Relaxed structures: ZnS0.5Te0.5/AlP0.6875Sb0.3125 on GaAs(110)

Each layer is strained to the substrate's lattice, and an alloy is one quasirandom cell.

A superlattice of the two layers (Al32P22S16Sb10Te16Zn32), relaxed in r2SCAN:
128
Lattice="7.9917 0 0 0 11.302 0 0 0 32.4855" pbc="T T T"
Zn 3.827 0.1 0.693
Zn 0.019 5.525 0.762
S 6.035 4.142 0.919
S 1.97 4.14 0.983
Zn 4.007 5.365 0.982
S 1.976 9.886 0.96
Te 5.99 9.913 1.078
Zn 0.146 0.103 1.154
Zn 6.152 2.759 2.843
Zn 2.003 8.576 2.902
Te 3.948 1.399 3.001
Te 0.05 6.88 3.034
S 0.06 1.44 3.102
Zn 1.859 2.923 3.074
Te 3.926 6.865 3.086
Zn 5.971 8.386 3.154
Te 6.03 4.051 5.143
Zn 0.019 0.304 5.179
S 1.912 4.037 5.2
Zn 3.794 5.371 5.178
Te 1.95 9.888 5.171
Te 6.041 9.92 5.215
Zn 3.976 0.158 5.329
Zn 0.151 5.573 5.312
Zn 1.972 2.771 7.221
Te 3.965 6.897 7.245
Zn 6.192 8.237 7.19
S 0.049 1.423 7.269
S 3.94 1.45 7.267
Zn 6.011 2.619 7.332
S 0.078 6.877 7.258
Zn 1.849 8.418 7.345
Zn 0.021 5.419 9.113
Zn 3.819 11.269 9.083
Zn 0.138 0.118 9.245
S 1.955 4.072 9.198
S 6.059 4.066 9.175
Zn 4.011 5.242 9.234
S 1.931 9.907 9.163
Te 6.026 9.892 9.176
Zn 6.162 2.772 11.112
Zn 1.978 8.59 11.081
S 0.064 1.438 11.224
Te 3.96 1.402 11.285
Zn 1.86 2.923 11.28
Te 0.038 6.884 11.295
Te 3.923 6.871 11.252
Zn 5.969 8.418 11.278
Zn 0.018 0.303 13.312
S 1.91 4.028 13.401
Te 6.03 4.041 13.403
Zn 3.793 5.36 13.352
Te 1.945 9.893 13.353
Te 6.043 9.927 13.353
Zn 3.977 0.141 13.611
Zn 0.15 5.56 13.574
S 0.049 1.434 15.436
Te 3.955 6.975 15.363
Zn 6.197 8.323 15.383
Zn 1.971 2.87 15.502
S 0.086 6.913 15.522
S 3.938 1.454 15.566
Zn 1.851 8.546 15.599
Zn 6.014 2.721 15.677
Sb 6.008 9.936 17.34
Al 0.124 0.144 17.389
P 1.981 4.244 17.404
P 6.019 4.249 17.45
P 1.973 9.982 17.436
Al 3.862 0.111 17.48
Al 3.994 5.481 17.497
Al 0.013 5.581 17.459
P 0.018 1.62 19.247
Al 2.001 8.402 19.239
P 3.964 6.998 19.288
Al 5.982 8.268 19.331
P 3.981 1.595 19.383
Al 1.99 2.937 19.385
Al 6.005 2.924 19.403
P 0.026 7.004 19.367
Al 0.003 0.217 21.119
Al 3.976 5.609 21.205
P 2 4.302 21.343
Sb 5.973 9.938 21.325
Al 3.984 0.327 21.409
P 5.994 4.312 21.37
Al 0.028 5.671 21.382
Sb 2.011 9.933 21.357
Sb 0.01 1.55 23.371
P 3.967 1.61 23.431
Al 5.866 3.045 23.424
Al 2.11 3.074 23.395
P 0.054 6.987 23.423
Sb 3.976 7.035 23.394
Al 6.177 8.413 23.409
Al 1.852 8.551 23.564
Al 3.862 0.196 25.401
P 1.991 4.295 25.449
P 6.002 4.299 25.45
Al 0.005 5.642 25.411
Al 3.995 5.558 25.532
P 2.008 9.956 25.484
Sb 5.985 9.957 25.478
Al 0.141 0.101 25.564
Al 2.015 8.393 27.307
P 0.024 1.612 27.377
P 3.975 1.6 27.36
Al 1.991 2.942 27.417
Al 6.005 2.913 27.386
P 0.029 7.01 27.371
P 3.964 7.002 27.373
Al 5.975 8.256 27.437
Al 0.005 0.22 29.258
Al 3.978 5.607 29.265
Al 3.983 0.34 29.384
P 1.995 4.308 29.384
P 6 4.312 29.362
Al 0.027 5.679 29.371
Sb 2.019 9.933 29.425
Sb 5.97 9.94 29.434
P 3.973 1.621 31.384
Al 2.098 3.027 31.403
Al 5.886 2.996 31.38
P 0.048 6.967 31.406
Sb 0.014 1.524 31.509
Sb 3.983 6.963 31.494
Al 6.164 8.353 31.484
Al 1.861 8.469 31.591
